Relaxed surfaces of SiBeSc7Pd39Sn8 (Imm2)

Miller indices refer to the conventional cell with roughly a = 11.4 Å, b = 14.4 Å, c = 11.3 Å. A slab's termination, or an adsorbate's site, needn't be the most stable one. Unless it was free, the lattice is the bulk crystal's, which may come from another functional.

A (110) slab (2 Be, 78 Pd, 14 Sc, 2 Si and 16 Sn atoms), relaxed in PBEsol with the first 56 atoms held:
112
Lattice="10.7948 0 0 -4.8771 9.6302 0 0 0 30.8444" pbc="T T F"
Pd 5.378 1.657 11.925
Pd 6.906 4.095 11.886
Pd -2.481 6.511 11.94
Sn 0.145 6.525 11.934
Pd -0.997 8.888 11.939
Pd 2.595 1.732 12.018
Sc 4.082 4.152 12.018
Pd 5.54 6.525 12.018
Sc -3.764 8.951 12.018
Sn 7.978 1.712 12.103
Pd -0.193 1.76 12.098
Pd 1.271 4.18 12.111
Pd 4.275 8.993 12.096
Pd 2.756 6.646 12.151
Sc 3.987 0.812 14.146
Pd 5.499 3.323 14.112
Pd -0.968 5.59 14.15
Sc 7.032 5.668 14.212
Pd -2.287 8.026 14.242
Pd 1.291 0.848 14.32
Sn 0.095 3.193 14.287
Pd 8.223 3.186 14.292
Pd 2.757 3.267 14.336
Pd 0.463 8.054 14.256
Pd 5.747 8.088 14.301
Sn 3.109 8.182 14.322
Pd 4.226 5.743 14.352
Pd 6.655 0.906 14.463
Pd 4.57 2.186 16.381
Pd 0.547 4.659 16.418
Pd -1.104 2.284 16.49
Si 7.153 2.464 16.484
Pd 5.846 4.646 16.478
Sn 3.196 4.65 16.502
Pd -2.221 4.776 16.484
Sc -0.815 7.064 16.484
Pd 1.936 7.149 16.462
Pd -3.576 7.192 16.549
Be 0.682 9.5 16.484
Sn -4.78 9.552 16.465
Pd -1.982 9.556 16.506
Pd 8.073 0.034 16.587
Pd 5.988 1.315 18.504
Pd 0.606 1.333 18.616
Sn 3.288 1.439 18.645
Pd 3.483 6.135 18.647
Pd 4.979 8.535 18.631
Pd 7.314 3.744 18.676
Pd 2.011 3.751 18.667
Sn 6.116 6.127 18.68
Pd 0.708 6.185 18.726
Pd -0.509 8.651 18.711
Sc -0.728 3.803 18.756
Pd -2.061 6.261 18.817
Sc 2.233 8.523 18.822
Pd 8.667 1.377 18.855
Sn 5.063 3.587 7.425
Pd -1.194 5.759 7.459
Pd 3.72 5.92 7.539
Sn -2.695 8.148 7.487
Pd 5.39 8.258 7.533
Sc 8.919 1.026 7.629
Pd 6.22 1.223 7.645
Pd 0.736 1.328 7.574
Pd 7.841 3.511 7.588
Pd 1.799 3.867 7.617
Pd -0.068 8.268 7.619
Pd 2.643 8.369 7.613
Be -0.485 3.483 7.813
Si 1.25 6.202 7.868
Pd 2.386 0.153 9.625
Pd 3.871 2.62 9.606
Sn 4.979 0.241 9.713
Pd -0.02 5 9.725
Pd 5.435 4.993 9.652
Sn 8.092 5.119 9.656
Pd 6.863 7.416 9.728
Pd 10.422 0.21 9.797
Pd 9.181 2.678 9.831
Sc 4.114 7.451 9.811
Pd 7.636 0.309 9.893
Sc 1.176 2.565 9.909
Pd 2.681 5.071 9.897
Pd 1.345 7.517 9.877
Pd 2.047 0.455 20.817
Sn 6.085 2.834 20.834
Pd 6.46 7.634 20.833
Pd 3.451 2.859 20.863
Pd 4.952 5.239 20.854
Sc 10.044 0.481 20.956
Pd 0.685 2.884 20.954
Sc 2.166 5.31 20.969
Sn -1.698 7.722 20.97
Pd 3.681 7.7 20.97
Pd 7.23 0.515 21.055
Pd 8.694 2.974 21.083
Pd -0.6 5.348 21.074
Pd 0.896 7.758 21.072
Pd 4.938 1.938 23.023
Pd 6.441 4.335 22.996
Sc 2.17 1.979 23.081
Pd 3.668 4.391 23.124
Pd -2.908 6.746 23.081
Sc 5.158 6.785 23.079
Pd -4.165 9.208 23.087
Pd -1.411 9.2 23.096
Pd -0.58 1.982 23.241
Pd 0.938 4.44 23.246
Pd 2.389 6.802 23.249
Pd 3.902 9.253 23.236
Sn -1.748 4.403 23.318
Sn 1.213 9.223 23.318

A (110) slab (2 Be, 78 Pd, 14 Sc, 2 Si and 16 Sn atoms), relaxed in PBEsol with the first 56 atoms held:
112
Lattice="10.7948 0 0 -4.8771 9.6302 0 0 0 30.8007" pbc="T T F"
Pd 0.024 4.98 11.842
Pd 2.396 0.17 11.985
Sn 5.028 0.162 12.018
Pd 3.892 2.57 11.969
Pd 9.198 2.686 12.049
Pd 5.436 4.999 11.953
Sn 8.118 5.105 11.983
Pd 1.349 7.409 12.014
Pd 6.841 7.416 12.004
Pd 10.415 0.22 12.064
Sc 4.102 7.468 12.094
Pd 7.646 0.296 12.155
Sc 1.145 2.559 12.159
Pd 2.702 5.042 12.193
Pd 5.378 1.657 14.194
Pd 6.906 4.095 14.154
Pd -2.481 6.511 14.209
Sn 0.145 6.525 14.203
Pd -0.997 8.888 14.207
Pd 2.595 1.732 14.287
Sc 4.082 4.152 14.287
Pd 5.54 6.525 14.287
Sc -3.764 8.951 14.287
Sn 7.978 1.712 14.371
Pd -0.193 1.76 14.367
Pd 1.271 4.18 14.38
Pd 2.756 6.646 14.42
Pd 4.275 8.993 14.365
Sc 3.987 0.812 16.415
Pd 5.499 3.323 16.381
Pd -0.968 5.59 16.419
Sc 7.032 5.668 16.48
Pd -2.287 8.026 16.511
Pd 0.463 8.054 16.525
Pd 1.291 0.848 16.589
Sn 0.095 3.193 16.556
Pd 8.223 3.186 16.561
Pd 2.757 3.267 16.605
Pd 4.226 5.743 16.621
Pd 5.747 8.088 16.57
Sn 3.109 8.182 16.591
Pd 6.655 0.906 16.732
Pd 4.57 2.186 18.65
Pd 5.846 4.646 18.747
Pd 0.547 4.659 18.687
Pd 1.936 7.149 18.731
Sn -4.78 9.552 18.734
Pd -1.104 2.284 18.758
Si 7.153 2.464 18.753
Sn 3.196 4.65 18.771
Pd -2.221 4.776 18.753
Sc -0.815 7.064 18.753
Pd -3.576 7.192 18.818
Be 0.682 9.5 18.753
Pd -1.982 9.556 18.774
Pd 8.073 0.034 18.855
Pd -0.548 7.051 7.422
Sc -2.053 4.535 7.485
Sn 4.869 6.857 7.512
Pd 3.849 9.33 7.547
Pd 4.677 2.143 7.634
Pd 7.42 2.082 7.612
Sn 2.04 2.28 7.602
Sc 1.081 9.373 7.629
Pd 6.114 4.544 7.691
Pd -3.273 6.927 7.725
Pd 2.148 6.864 7.72
Pd -0.674 2.213 7.782
Pd -1.717 9.494 7.78
Pd 0.596 4.647 7.992
Pd -1.405 5.863 9.696
Pd 5.402 8.291 9.72
Pd 0.904 1.159 9.786
Be -0.444 3.528 9.823
Sn 4.912 3.581 9.79
Pd 7.739 3.607 9.827
Pd 3.76 5.945 9.802
Sn -2.761 8.322 9.835
Pd -0.081 8.282 9.794
Pd 2.642 8.447 9.837
Sc 8.909 1.078 9.868
Pd 6.13 1.225 9.891
Pd 2.148 3.663 9.934
Si 1.253 6.097 9.91
Pd 6.01 1.301 20.734
Pd 0.619 1.342 20.854
Sn 3.323 1.455 20.948
Pd 7.304 3.726 20.929
Pd 2.014 3.76 20.935
Pd 3.481 6.127 20.918
Pd 4.984 8.524 20.881
Sc -0.734 3.82 21.024
Sn 6.121 6.098 20.984
Pd 0.699 6.192 21.012
Pd -0.492 8.667 20.963
Pd 8.687 1.367 21.125
Pd -2.072 6.274 21.093
Sc 2.247 8.508 21.099
Pd 2.019 0.453 23.034
Sc 10.073 0.468 23.14
Sn 6.02 2.838 23.115
Pd 4.91 5.233 23.142
Pd 6.467 7.673 23.062
Pd 7.246 0.485 23.248
Pd 0.661 2.878 23.164
Pd 3.406 2.879 23.166
Sc 2.162 5.313 23.167
Pd 3.696 7.702 23.201
Pd 8.72 2.988 23.272
Pd -0.582 5.316 23.3
Sn -1.714 7.758 23.28
Pd 0.94 7.761 23.302

A (010) slab (2 Be, 78 Pd, 14 Sc, 2 Si and 16 Sn atoms), relaxed in PBEsol:
112
Lattice="11.303 0 0 0 11.3479 0 0 0 29.6082" pbc="T T F"
Sn 2.732 0 7.558
Sn 5.835 3.025 7.737
Sn 2.823 5.674 7.681
Sn 5.835 8.323 7.737
Pd 4.234 1.434 9.134
Pd 4.234 9.914 9.134
Pd 1.347 1.477 9.224
Pd 1.347 9.871 9.224
Pd 7.133 1.354 9.251
Pd 9.898 1.429 9.306
Pd 1.314 4.195 9.254
Pd 1.314 7.153 9.254
Pd 9.898 9.919 9.306
Pd 7.133 9.994 9.251
Pd 4.271 4.287 9.412
Pd 4.271 7.06 9.412
Pd 9.785 4.321 9.531
Pd 9.785 7.027 9.531
Pd 7.058 4.372 9.731
Pd 7.058 6.976 9.731
Pd 2.833 0 11.119
Sc 11.29 0 11.121
Be 8.59 5.674 11.141
Sc 5.627 0 11.17
Pd 8.476 0 11.209
Pd 5.597 2.64 11.178
Sc 8.526 2.684 11.192
Pd 0.008 2.82 11.207
Sc 2.768 2.785 11.156
Sc 0.064 5.674 11.213
Pd 2.7 5.674 11.171
Si 5.435 5.674 11.153
Pd 0.008 8.528 11.207
Sc 2.768 8.563 11.156
Pd 5.597 8.708 11.178
Sc 8.526 8.664 11.192
Pd 7.046 4.326 12.743
Pd 7.046 7.022 12.743
Pd 4.278 4.281 12.921
Pd 4.278 7.067 12.921
Pd 1.4 1.389 13.101
Pd 9.856 4.261 13.062
Pd 9.856 7.087 13.062
Pd 1.4 9.959 13.101
Pd 4.185 1.394 13.168
Pd 7.077 1.406 13.162
Pd 9.91 1.404 13.153
Pd 1.389 4.22 13.158
Pd 1.389 7.128 13.158
Pd 7.077 9.942 13.162
Pd 9.91 9.944 13.153
Pd 4.185 9.954 13.168
Sn 5.667 2.921 14.722
Sn 2.89 5.674 14.722
Sn 8.351 5.674 14.688
Sn 5.667 8.426 14.722
Sn 2.699 0 14.92
Sn 8.541 0 14.886
Sn 0.015 2.753 14.886
Sn 0.015 8.595 14.886
Pd 1.425 4.268 16.447
Pd 9.837 4.28 16.441
Pd 1.425 7.079 16.447
Pd 9.837 7.068 16.441
Pd 4.205 1.413 16.547
Pd 7.041 1.454 16.45
Pd 4.258 4.27 16.456
Pd 7.051 4.285 16.507
Pd 4.258 7.078 16.456
Pd 7.051 7.063 16.507
Pd 4.205 9.935 16.547
Pd 7.041 9.894 16.45
Pd 9.93 1.393 16.687
Pd 9.93 9.955 16.687
Pd 1.394 1.348 16.865
Pd 1.394 10 16.865
Sc 5.716 0 18.395
Pd 8.352 0 18.437
Pd 5.659 2.854 18.401
Sc 2.874 2.99 18.416
Pd 11.249 3.034 18.43
Pd 2.824 5.674 18.399
Sc 11.279 5.674 18.438
Pd 11.249 8.314 18.43
Sc 2.874 8.358 18.416
Pd 5.659 8.494 18.401
Be 2.939 0 18.467
Si 11.087 0 18.455
Sc 8.42 2.889 18.453
Sc 5.639 5.674 18.487
Pd 8.484 5.674 18.49
Sc 8.42 8.459 18.453
Pd 1.406 1.302 19.877
Pd 1.406 10.046 19.877
Pd 4.133 1.353 20.077
Pd 4.133 9.995 20.077
Pd 9.922 1.386 20.196
Pd 9.922 9.961 20.196
Pd 4.247 4.245 20.302
Pd 4.247 7.103 20.302
Pd 6.965 1.479 20.354
Pd 6.999 4.197 20.384
Pd 1.481 4.32 20.358
Pd 1.481 7.028 20.358
Pd 6.999 7.151 20.384
Pd 6.965 9.869 20.354
Pd 9.886 4.24 20.475
Pd 9.886 7.108 20.475
Sn 8.474 0 21.927
Sn 0.183 2.649 21.871
Sn 0.183 8.699 21.871
Sn 8.383 5.674 22.05

A (011) slab (2 Be, 78 Pd, 14 Sc, 2 Si and 16 Sn atoms), relaxed in PBEsol with the first 56 atoms held:
112
Lattice="10.7948 0 0 4.83 9.6539 0 0 0 30.7127" pbc="T T F"
Sn 4.984 3.08 11.889
Pd 3.818 0.713 11.985
Pd 2.345 3.095 11.985
Pd 7.63 3.067 12.034
Pd 6.157 5.451 12.034
Pd 11.668 5.516 11.96
Pd 10.154 7.967 11.96
Pd 9.09 0.606 12.142
Sc 1.062 0.656 12.054
Pd 10.38 3.064 12.065
Sc 8.908 5.504 12.104
Pd 4.609 7.858 12.142
Pd 7.385 7.911 12.065
Sn 12.772 7.891 12.136
Pd 5.337 1.654 14.135
Pd 3.867 4.033 14.135
Pd 10.313 6.372 14.22
Sn 7.948 1.499 14.33
Pd 10.574 1.51 14.34
Pd 2.552 1.577 14.297
Sc 11.856 3.932 14.258
Sn 4.897 6.437 14.33
Pd 13.041 6.416 14.343
Pd 6.082 8.781 14.34
Sc 8.821 8.844 14.258
Pd 11.573 8.792 14.343
Pd 9.061 3.905 14.354
Pd 7.546 6.356 14.354
Pd 6.822 2.553 16.431
Pd 5.336 4.958 16.431
Si 11.734 7.25 16.359
Pd 5.39 0.203 16.465
Sc 4.011 2.478 16.493
Pd 2.594 4.73 16.465
Sn 7.997 4.941 16.518
Pd 10.665 4.948 16.524
Pd 9.197 7.324 16.524
Sn 15.6 9.639 16.486
Pd 11.981 2.377 16.596
Pd 7.487 9.652 16.596
Pd 14.317 7.26 16.655
Pd 12.899 9.556 16.655
Pd 12.233 5.973 18.568
Pd 10.815 8.268 18.568
Pd 9.689 0.964 18.699
Pd 5.498 3.397 18.732
Pd 8.286 3.46 18.675
Sn 10.91 3.483 18.718
Pd 6.802 5.862 18.675
Pd 5.198 8.234 18.699
Sn 7.996 8.198 18.718
Pd 4.201 0.934 18.836
Sc 6.948 1.115 18.775
Pd 2.715 3.339 18.836
Sc 4.105 5.715 18.775
Be 13.329 8.235 18.759
Sn 2.115 1.307 7.5
Sn 9.667 5.973 7.476
Pd 7.467 1.04 7.591
Pd 4.779 1.339 7.622
Pd 10.173 1.325 7.573
Pd 3.336 3.675 7.622
Pd 4.271 6.212 7.591
Pd 5.737 8.505 7.573
Pd 12.326 6.008 7.734
Pd 10.888 8.335 7.734
Sc 13.702 8.466 7.691
Si 5.783 3.573 7.768
Pd 8.29 3.565 7.819
Pd 6.898 5.819 7.819
Pd 11.695 2.193 9.73
Pd 6.307 2.254 9.742
Pd 4.838 4.632 9.742
Pd 10.071 4.577 9.746
Pd 8.599 6.959 9.746
Pd 7.194 9.478 9.73
Sn 12.831 4.514 9.774
Be 7.412 4.579 9.832
Pd 15.2 9.391 9.82
Sn 9.778 9.455 9.774
Sc 9.005 2.058 9.879
Pd 13.893 6.915 9.943
Sc 5.87 7.133 9.879
Pd 12.401 9.331 9.943
Pd 11.24 1.969 20.849
Sn 10.906 6.738 20.817
Pd 6.79 9.171 20.849
Pd 9.729 4.36 20.882
Pd 8.252 6.75 20.882
Pd 13.548 6.743 20.916
Pd 12.092 9.099 20.916
Sn 3.076 1.901 21.039
Pd 8.463 1.912 20.986
Sc 6.95 4.294 20.986
Pd 5.497 6.713 20.986
Sc 14.847 9.173 21.013
Pd 5.687 1.83 21.084
Pd 4.181 4.268 21.084
Pd 11.196 5.276 23.012
Pd 9.727 7.652 23.012
Pd 0.652 0.403 23.125
Pd 3.415 0.375 23.12
Sc 9.931 2.811 23.102
Pd 1.864 2.886 23.12
Pd 8.431 5.209 23.144
Sc 6.957 7.624 23.102
Pd 8.707 0.329 23.226
Pd 4.19 7.64 23.226
Sn 6.049 0.326 23.259
Pd 7.168 2.788 23.263
Pd 5.7 5.163 23.263
Sn 2.998 5.264 23.259

A (101) slab (2 Be, 78 Pd, 14 Sc, 2 Si and 16 Sn atoms), relaxed in PBEsol with the first 56 atoms held:
112
Lattice="10.7948 0 0 -1.0876 10.7398 0 0 0 29.1087" pbc="T T F"
Sc 10.768 0.024 11.532
Pd 2.78 0.182 11.548
Pd 9.806 7.956 11.548
Pd 5.069 2.718 11.551
Sc 7.82 2.688 11.633
Pd -0.214 2.814 11.563
Pd 2.026 5.292 11.602
Pd 7.514 5.423 11.551
Sc 1.836 8.098 11.575
Pd 4.647 8.191 11.602
Pd 6.886 10.669 11.563
Sc 4.772 5.443 11.718
Pd 0.418 9.379 13.427
Pd 9.226 1.418 13.535
Pd 1.159 1.341 13.641
Pd 6.459 1.298 13.597
Sn 0.889 3.995 13.632
Pd 3.522 3.972 13.607
Pd 6.297 4.065 13.609
Pd 9.066 4.183 13.597
Pd 0.54 6.635 13.598
Pd 3.323 6.754 13.587
Pd 6.111 6.836 13.607
Pd 3.161 9.534 13.598
Sn 5.822 9.452 13.632
Pd 8.49 9.452 13.641
Sn 3.809 1.363 13.65
Sn 8.734 6.813 13.65
Si 10.647 0.134 15.458
Sc 1.93 8.012 15.534
Pd 8.11 0.039 15.611
Pd 4.994 2.664 15.601
Pd 10.486 2.668 15.611
Sc 7.733 2.767 15.607
Pd 2.038 5.313 15.6
Sc 4.805 5.414 15.592
Pd 7.56 5.503 15.601
Pd 4.626 8.177 15.6
Pd -0.737 8.328 15.632
Pd 1.347 10.634 15.632
Pd 1.017 1.176 17.536
Sn 3.718 1.362 17.511
Sn 8.727 6.904 17.511
Pd 8.64 9.61 17.536
Pd 6.399 1.279 17.583
Sn 0.895 3.997 17.562
Pd 3.522 3.994 17.577
Pd 6.295 4.067 17.609
Pd 9.08 4.244 17.583
Pd 3.327 6.75 17.596
Pd 0.578 6.777 17.581
Pd 6.088 6.833 17.577
Be 0.359 9.433 17.616
Sn 5.821 9.446 17.562
Pd 3.023 9.482 17.581
Pd 9.133 1.502 17.68
Pd 8.098 0.018 7.553
Pd 10.505 2.681 7.553
Pd 2.374 5.469 7.583
Pd 4.505 7.827 7.583
Pd -0.817 8.154 7.551
Pd 1.513 10.731 7.551
Sc 10.764 0.027 7.719
Sc 7.884 2.631 7.657
Sc 1.834 8.099 7.733
Pd 5.277 3.137 7.78
Pd 7.118 5.174 7.78
Si 4.722 5.489 7.991
Sn 3.907 1.435 9.398
Sn 0.929 4.084 9.44
Sn 8.673 6.708 9.398
Sn 5.737 9.404 9.44
Pd 0.52 6.643 9.535
Pd 3.15 9.553 9.535
Pd 6.534 1.371 9.557
Pd 9.294 1.356 9.601
Pd 1.282 1.482 9.557
Pd 9.002 4.101 9.557
Pd 8.362 9.315 9.557
Pd 0.362 9.429 9.629
Be 6.321 4.044 9.671
Pd 3.6 4.06 9.676
Pd 6.031 6.749 9.676
Pd 3.276 6.795 9.719
Pd 2.603 0.044 19.526
Pd 9.926 8.145 19.526
Pd 4.912 2.585 19.553
Sc 7.737 2.764 19.596
Pd -0.217 2.856 19.61
Pd 1.982 5.281 19.574
Sc 4.807 5.412 19.59
Pd 7.63 5.592 19.553
Sc 1.895 8.044 19.644
Pd 4.652 8.236 19.574
Pd 6.844 10.668 19.61
Sc 10.662 0.12 19.762
Pd 6.281 4.08 21.423
Pd 6.397 1.271 21.494
Pd 9.181 1.459 21.522
Pd 3.483 3.945 21.506
Pd 9.088 4.247 21.494
Pd 0.52 6.663 21.491
Pd 3.341 6.737 21.469
Pd 6.133 6.877 21.506
Pd 3.131 9.551 21.491
Pd 1.224 1.502 21.573
Pd 0.346 9.444 21.559
Pd 8.336 9.371 21.573
Sn 3.803 1.361 21.673
Sn 8.736 6.819 21.673
Sn 0.888 4.09 21.751
Sn 5.727 9.444 21.751
